Relaxed structures from a DFT study of these cases:
- a 2-atom Ti cluster on θ-TaN(0001), with a full layer of NH in the places of the next N
- a single Ti adatom on θ-TaN(0001), with a full layer of NH in the places of the next N
- a 3-atom Ti cluster on θ-TaN(0001), with a full layer of NH in the places of the next N

They can include metastable forms and reference structures, such as a clean host or a free molecule. Learned potentials proposed many of the starting structures, and made any amorphous part.

A slab (H12N48Ta48Ti3), relaxed in RPBE with the first 36 atoms held:
111
Lattice="10.1499 0 0 -5.0749 8.79 0 0 0 29.4" pbc="T T F"
Ta 0 0 2
Ta 5.075 0 2
Ta 2.537 1.465 2
Ta 7.612 1.465 2
Ta 0 2.93 2
Ta 5.075 2.93 2
Ta -2.538 4.395 2
Ta 2.537 4.395 2
Ta 0 5.86 2
Ta 5.075 5.86 2
Ta -2.538 7.325 2
Ta 2.537 7.325 2
N 3.383 0 3.44
N 8.458 0 3.44
N 0.846 1.465 3.44
N 5.921 1.465 3.44
N -1.692 2.93 3.44
N 3.383 2.93 3.44
N 0.846 4.395 3.44
N 5.921 4.395 3.44
N -1.692 5.86 3.44
N 3.383 5.86 3.44
N -4.229 7.325 3.44
N 0.846 7.325 3.44
Ta 0 0 4.88
Ta 5.075 0 4.88
Ta 2.537 1.465 4.88
Ta 7.612 1.465 4.88
Ta 0 2.93 4.88
Ta 5.075 2.93 4.88
Ta -2.538 4.395 4.88
Ta 2.537 4.395 4.88
Ta 0 5.86 4.88
Ta 5.075 5.86 4.88
Ta -2.538 7.325 4.88
Ta 2.537 7.325 4.88
N 8.459 0 6.339
N 0.846 1.464 6.338
N 5.922 1.463 6.339
N -1.692 2.93 6.338
N 3.385 2.927 6.334
N 0.843 4.395 6.335
N 5.92 4.397 6.337
N -1.696 5.862 6.337
N 3.385 5.862 6.336
N -4.229 7.326 6.342
N 0.846 7.326 6.337
N -1.692 8.788 6.34
Ta 0 0.002 7.821
Ta 2.538 1.463 7.815
Ta 7.615 1.463 7.816
Ta -0.001 2.929 7.813
Ta 5.077 2.928 7.806
Ta 2.538 4.395 7.795
Ta 7.61 4.396 7.813
Ta -0.004 5.862 7.801
Ta 5.075 5.86 7.816
Ta -2.54 7.327 7.82
Ta 2.539 7.325 7.814
Ta -0.001 8.788 7.815
N 3.385 2.934 9.223
N 0.847 4.408 9.22
N 5.918 4.393 9.244
N -1.694 5.861 9.245
N 3.381 5.855 9.229
N 0.845 7.317 9.235
N 0.85 1.477 9.257
N 5.915 1.455 9.254
N -1.691 2.937 9.254
N -4.226 7.319 9.271
N -1.692 8.788 9.257
N 3.38 8.781 9.258
Ta 0.001 0.002 10.743
Ta 5.086 0.005 10.746
Ta 2.543 1.488 10.739
Ta 7.613 1.464 10.733
Ta 5.085 2.912 10.717
Ta 0.01 2.951 10.745
Ta 2.534 4.381 10.688
Ta 7.607 4.393 10.718
Ta -0.006 5.846 10.705
Ta 2.543 7.318 10.75
Ta 5.069 5.869 10.756
Ta -2.571 7.327 10.759
N 8.465 0.011 11.992
N 0.844 1.47 11.988
N 5.943 1.463 11.988
N 3.387 2.918 12.04
N 8.452 2.935 11.987
N 0.841 4.392 12.035
N 5.901 7.339 12.015
N 3.381 0.021 12.097
N 5.918 4.377 12.076
N 3.371 5.838 12.097
N -1.682 5.877 12.13
N 0.874 7.32 12.09
H -1.901 5.26 12.926
H 8.455 0.003 13.01
H 3.142 0.47 12.998
H 0.85 1.526 13.004
H 5.922 1.494 13.005
H -1.663 2.881 13.003
H 5.89 7.35 13.032
Ti 4.122 4.257 13.108
H 6.254 4.26 13.056
Ti 1.621 5.7 13.086
Ti -0.774 7.333 13.136
H 2.704 4.752 14.315
H 0.271 6.243 14.321
H 5.118 3.885 14.569
H -1.33 8.034 14.676
